Relaxed structures: Cmcm Ca3VN3(001) on Fd-3m Si(110)

2 cells of Ca3VN3(001) on 4 of Si(110), with [110] along [1-1-2]; the film is strained by −0.1% and −4.8% in the plane and +1.5% along its normal. The learned potential PET-MAD placed the film on the substrate, for up to three pairs of terminations. DFT then relaxed up to 6 Å on each side of the interface, with the rest of the substrate held and the rest of the film rigid, and the same atoms of each slab alone.

The interface (54 Ca, 8 H, 54 N, 96 Si and 18 V atoms), relaxed in r2SCAN+rVV10:
230
Lattice="3.8403 5.431 0 -11.5209 5.431 0 0 0 60.48" pbc="T T F"
H -3.832 2.223 7.686
H 0.008 2.223 7.686
H -9.589 4.58 7.686
H -5.749 4.58 7.686
H -1.909 4.58 7.686
H 1.932 4.58 7.686
H -7.673 7.654 7.686
H -3.832 7.654 7.686
Si 0.008 1.355 8.902
Si -9.593 5.451 8.901
Si -5.753 5.451 8.901
Si -1.913 5.451 8.901
Si 1.927 5.451 8.901
Si -7.672 6.786 8.902
Si -3.832 6.786 8.902
Si 0.008 6.786 8.902
Si -3.834 2.723 10.802
Si 0.006 2.723 10.802
Si -5.754 4.077 10.801
Si -1.913 4.077 10.801
Si 1.927 4.077 10.801
Si -7.675 8.154 10.802
Si -3.834 8.154 10.802
Si -5.754 9.508 10.801
Si 0.004 1.359 12.714
Si -9.598 5.435 12.716
Si -5.758 5.435 12.716
Si -1.918 5.435 12.716
Si 1.922 5.435 12.716
Si -7.677 6.79 12.714
Si -3.836 6.79 12.714
Si 0.004 6.79 12.714
Si -3.84 2.715 14.629
Si 0 2.716 14.629
Si -5.76 4.073 14.629
Si -1.92 4.073 14.629
Si 1.92 4.073 14.629
Si -7.681 8.146 14.629
Si -3.84 8.146 14.629
Si -5.76 9.504 14.629
Si 0 1.358 16.549
Si -9.601 5.431 16.549
Si -5.76 5.431 16.549
Si -1.92 5.431 16.549
Si 1.92 5.431 16.549
Si -7.681 6.789 16.549
Si -3.84 6.789 16.549
Si 0 6.789 16.549
Si -3.84 2.715 18.469
Si 0 2.716 18.469
Si -5.76 4.073 18.469
Si -1.92 4.073 18.469
Si 1.92 4.073 18.469
Si -7.681 8.146 18.469
Si -3.84 8.146 18.469
Si -5.76 9.504 18.469
Si 0 1.358 20.389
Si -9.601 5.431 20.389
Si -5.76 5.431 20.389
Si -1.92 5.431 20.389
Si 1.92 5.431 20.389
Si -7.681 6.789 20.389
Si -3.84 6.789 20.389
Si 0 6.789 20.389
Si -3.84 2.715 22.31
Si 0 2.716 22.31
Si -5.76 4.073 22.31
Si -1.92 4.073 22.31
Si 1.92 4.073 22.31
Si -7.681 8.146 22.31
Si -3.84 8.146 22.31
Si -5.76 9.504 22.31
Si 0 1.358 24.23
Si -9.601 5.431 24.23
Si -5.76 5.431 24.23
Si -1.92 5.431 24.23
Si 1.92 5.431 24.23
Si -7.681 6.789 24.23
Si -3.84 6.789 24.23
Si 0 6.789 24.23
Si -0.002 2.726 26.107
Si 1.946 4.027 26.109
Si -5.801 4.079 26.135
Si -3.872 2.721 26.15
Si -1.939 4.063 26.163
Si -7.639 8.136 26.209
Si -3.854 8.129 26.165
Si -5.738 9.525 26.163
Si 1.937 5.468 27.931
Si -0.02 1.396 28.005
Si -0.017 6.726 28.017
Si -5.774 5.368 28.093
Si -1.961 5.407 28.103
Si -9.597 5.478 28.078
Si -3.884 6.747 28.08
Si -7.676 6.832 28.229
Si -5.608 3.809 29.823
Si 1.781 4.158 29.818
Si -3.732 2.399 30.04
Si 0 2.645 29.954
Si -2.041 4.046 30.038
Si -3.763 8.037 30.032
Si -5.619 9.669 30.059
Si -7.652 8.403 30.178
Ca -7.02 5.709 31.375
N -2.286 4.766 31.675
N -7.871 7.879 31.915
V -3.312 6.314 32.012
V 2.446 4.001 32.145
Ca -10.21 6.515 32.297
Ca -1.43 2.501 32.447
Ca -0.138 5.666 32.41
Ca -4.725 3.594 32.556
N -4.954 6.016 32.572
Ca -5.601 8.38 32.576
N 2.954 5.551 32.722
N 0.915 3.49 32.816
N -2.459 7.147 33.261
Ca -5.135 6.086 34.935
N -5.598 8.633 34.943
V -3.339 2.287 34.999
N -1.616 2.745 35.034
N -4.378 3.762 35.029
V -9.072 4.995 34.958
Ca -2.121 5.159 35.014
N 0.17 5.935 35.014
N -10.104 6.456 35.004
Ca -7.889 7.747 35.002
Ca 0.612 3.426 35.074
Ca 2.908 5.857 35.053
Ca -2.868 8.56 35.136
N -7.372 5.434 35.182
Ca -1.439 2.801 37.569
N 0.811 3.465 37.574
Ca -4.501 3.828 37.569
V 2.546 3.907 37.568
N -2.153 5.18 37.566
Ca -7.2 5.516 37.569
N 2.865 5.687 37.567
Ca 0.173 5.776 37.569
N -4.95 6.18 37.574
Ca -10.262 6.543 37.569
V -3.215 6.622 37.568
N -7.913 7.895 37.566
N -2.896 8.402 37.567
Ca -5.588 8.491 37.569
V -3.308 2.283 40.129
N -1.571 2.726 40.123
Ca 0.679 3.392 40.129
N -4.365 3.727 40.133
V -9.068 4.998 40.129
Ca -2.022 5.08 40.128
N -7.332 5.441 40.123
Ca 2.908 5.849 40.129
N 0.212 5.936 40.133
Ca -5.082 6.107 40.129
N -10.126 6.442 40.133
Ca -7.783 7.796 40.128
Ca -2.853 8.564 40.129
N -5.548 8.652 40.133
Ca -1.439 2.801 42.689
N 0.811 3.465 42.695
Ca -4.501 3.828 42.69
V 2.546 3.907 42.689
N -2.153 5.18 42.687
Ca -7.2 5.516 42.689
N 2.865 5.687 42.688
Ca 0.173 5.776 42.69
N -4.95 6.18 42.695
Ca -10.262 6.543 42.69
V -3.215 6.622 42.689
N -7.913 7.895 42.687
N -2.896 8.402 42.688
Ca -5.588 8.491 42.69
V -3.308 2.283 45.249
N -1.571 2.726 45.244
Ca 0.679 3.392 45.25
V -9.068 4.998 45.249
Ca -2.022 5.08 45.249
N -7.332 5.441 45.244
Ca 2.908 5.849 45.25
Ca -5.082 6.107 45.25
Ca -7.783 7.796 45.249
Ca -2.853 8.564 45.25
N -4.365 3.727 45.254
N 0.212 5.936 45.254
N -10.126 6.442 45.254
N -5.548 8.652 45.254
Ca -1.439 2.801 47.81
N 0.811 3.465 47.816
Ca -4.501 3.828 47.811
V 2.546 3.907 47.81
N -2.153 5.18 47.808
Ca -7.2 5.516 47.81
N 2.865 5.687 47.809
Ca 0.173 5.776 47.811
N -4.95 6.18 47.816
Ca -10.262 6.543 47.811
V -3.215 6.622 47.81
N -7.913 7.895 47.808
N -2.896 8.402 47.809
Ca -5.588 8.491 47.811
N -1.573 2.737 50.343
Ca 0.689 3.409 50.296
N -4.364 3.726 50.315
Ca -2.052 5.087 50.319
N -7.333 5.452 50.343
Ca 2.909 5.854 50.328
N 0.21 5.95 50.313
Ca -5.072 6.124 50.296
N -10.124 6.441 50.315
Ca -7.812 7.802 50.319
Ca -2.851 8.57 50.328
N -5.551 8.666 50.313
V -3.303 2.288 50.354
V -9.064 5.003 50.354
N 0.838 3.471 52.715
N -4.923 6.187 52.715
Ca -4.497 3.877 52.769
V 2.567 3.917 52.839
N -2.144 5.172 52.777
Ca 0.162 5.713 52.764
N 2.878 5.697 52.784
Ca -10.258 6.592 52.769
V -3.194 6.632 52.839
N -7.905 7.887 52.777
Ca -5.598 8.428 52.764
N -2.882 8.413 52.784
Ca -1.384 2.831 52.867
Ca -7.144 5.547 52.867

The strained slab of Cmcm Ca3VN3(001) alone (54 Ca, 54 N and 18 V atoms), relaxed in r2SCAN+rVV10:
126
Lattice="3.8403 5.431 0 -11.5209 5.431 0 0 0 33.6" pbc="T T F"
V 2.544 3.893 6.536
V -3.217 6.609 6.536
Ca -1.382 2.815 6.557
Ca -7.143 5.53 6.557
N 2.833 5.698 6.641
N -2.927 8.413 6.641
Ca -4.516 3.863 6.663
N -2.172 5.128 6.657
Ca 0.147 5.68 6.664
Ca -10.277 6.578 6.663
N -7.933 7.843 6.657
Ca -5.614 8.396 6.664
N 0.817 3.445 6.753
N -4.943 6.16 6.753
V -3.324 2.269 9.065
N -1.605 2.714 9.129
V -9.084 4.984 9.065
Ca -2.092 5.079 9.12
N -7.365 5.429 9.129
Ca 2.879 5.818 9.111
Ca -7.853 7.794 9.12
Ca -2.881 8.533 9.111
Ca 0.66 3.391 9.159
N -4.394 3.7 9.158
N 0.189 5.931 9.156
Ca -5.101 6.107 9.159
N -10.154 6.416 9.158
N -5.571 8.647 9.156
Ca -1.456 2.777 11.684
N 0.794 3.441 11.689
Ca -4.518 3.804 11.684
V 2.529 3.883 11.683
N -2.17 5.156 11.681
Ca -7.217 5.492 11.684
N 2.848 5.663 11.682
Ca 0.156 5.752 11.684
N -4.966 6.156 11.689
Ca -10.279 6.519 11.684
V -3.232 6.598 11.683
N -7.93 7.871 11.681
N -2.913 8.378 11.682
Ca -5.605 8.467 11.684
V -3.325 2.259 14.244
N -1.588 2.702 14.238
Ca 0.662 3.368 14.244
N -4.382 3.703 14.248
V -9.085 4.974 14.244
Ca -2.039 5.056 14.243
N -7.349 5.417 14.238
Ca 2.891 5.824 14.244
N 0.195 5.912 14.248
Ca -5.099 6.083 14.244
N -10.143 6.418 14.248
Ca -7.8 7.772 14.243
Ca -2.87 8.54 14.244
N -5.565 8.628 14.248
Ca -1.456 2.777 16.804
N 0.794 3.441 16.81
Ca -4.518 3.804 16.805
V 2.529 3.883 16.804
N -2.17 5.156 16.802
Ca -7.217 5.492 16.804
N 2.848 5.663 16.803
Ca 0.156 5.752 16.805
N -4.966 6.156 16.81
Ca -10.279 6.519 16.805
V -3.232 6.598 16.804
N -7.93 7.871 16.802
N -2.913 8.378 16.803
Ca -5.605 8.467 16.805
V -3.325 2.259 19.364
N -1.588 2.702 19.359
Ca 0.662 3.368 19.365
N -4.382 3.703 19.369
V -9.085 4.974 19.364
Ca -2.039 5.056 19.364
N -7.349 5.417 19.359
Ca 2.891 5.824 19.365
N 0.195 5.912 19.369
Ca -5.099 6.083 19.365
N -10.143 6.418 19.369
Ca -7.8 7.772 19.364
Ca -2.87 8.54 19.365
N -5.565 8.628 19.369
Ca -1.456 2.777 21.925
N 0.794 3.441 21.931
Ca -4.518 3.804 21.926
V 2.529 3.883 21.925
N -2.17 5.156 21.923
Ca -7.217 5.492 21.925
N 2.848 5.663 21.924
Ca 0.156 5.752 21.926
N -4.966 6.156 21.931
Ca -10.279 6.519 21.926
V -3.232 6.598 21.925
N -7.93 7.871 21.923
N -2.913 8.378 21.924
Ca -5.605 8.467 21.926
Ca 0.672 3.385 24.411
N -4.381 3.702 24.43
Ca -2.069 5.063 24.434
Ca 2.892 5.83 24.443
N 0.193 5.926 24.427
Ca -5.089 6.1 24.411
N -10.141 6.417 24.43
Ca -7.829 7.778 24.434
Ca -2.868 8.546 24.443
N -5.568 8.642 24.427
V -3.32 2.264 24.469
N -1.59 2.713 24.458
V -9.081 4.979 24.469
N -7.35 5.428 24.458
N 0.821 3.447 26.83
N -4.94 6.163 26.83
Ca -4.514 3.853 26.884
N -2.161 5.148 26.892
Ca 0.146 5.689 26.879
N 2.861 5.673 26.899
Ca -10.275 6.568 26.884
N -7.922 7.863 26.892
Ca -5.615 8.404 26.879
N -2.899 8.389 26.899
Ca -1.401 2.807 26.983
V 2.55 3.893 26.954
Ca -7.161 5.523 26.983
V -3.211 6.608 26.954
